Relaxed structures from a DFT study of gaseous GaMe(OAc); name: (acetato)(methyl)gallium

They can include metastable forms and fragments. An ion may have rearranged or come apart. Learned potentials proposed many of the starting structures.

The neutral form of GaMe(OAc) (3 C, 1 Ga, 6 H and 2 O atoms, doublet), relaxed in ωB97X-D3(BJ):
12
pbc="F F F"
Ga -0.076 -1.016 1.386
C 1.405 0.016 2.222
H 1.701 0.809 1.532
H 2.258 -0.636 2.415
H 1.076 0.456 3.164
O -1.238 0.25 0.265
C -0.679 -0.202 -0.781
C -1.081 0.28 -2.141
O 0.213 -1.096 -0.643
H -1.478 1.292 -2.081
H -1.867 -0.381 -2.515
H -0.234 0.228 -2.824

The cation of GaMe(OAc) (3 C, 1 Ga, 6 H and 2 O atoms, charge +1, singlet), relaxed in ωB97X-D3(BJ):
12
pbc="F F F"
Ga -0.248 -0.885 0.548
C -0.7 -2.466 1.518
H 0.152 -3.146 1.512
H -1.556 -2.937 1.029
H -0.965 -2.194 2.54
O -0.646 0.965 0.272
C 0.274 0.997 -0.629
C 0.625 2.22 -1.377
O 0.874 -0.13 -0.804
H 1.386 2.751 -0.793
H 1.05 1.961 -2.345
H -0.247 2.865 -1.47

The anion of GaMe(OAc) (3 C, 1 Ga, 6 H and 2 O atoms, charge -1, singlet), relaxed in ωB97X-D3(BJ):
12
pbc="F F F"
Ga 1.61 1.196 -0.89
C -0.234 2.101 -1.203
H -0.349 2.397 -2.255
H -1.072 1.45 -0.929
H -0.293 3.016 -0.596
O 0.566 -0.953 -0.848
C 0.43 -0.824 0.393
C -0.231 -1.951 1.181
O 0.794 0.204 1.026
H -1.287 -1.702 1.32
H -0.163 -2.892 0.634
H 0.228 -2.043 2.167
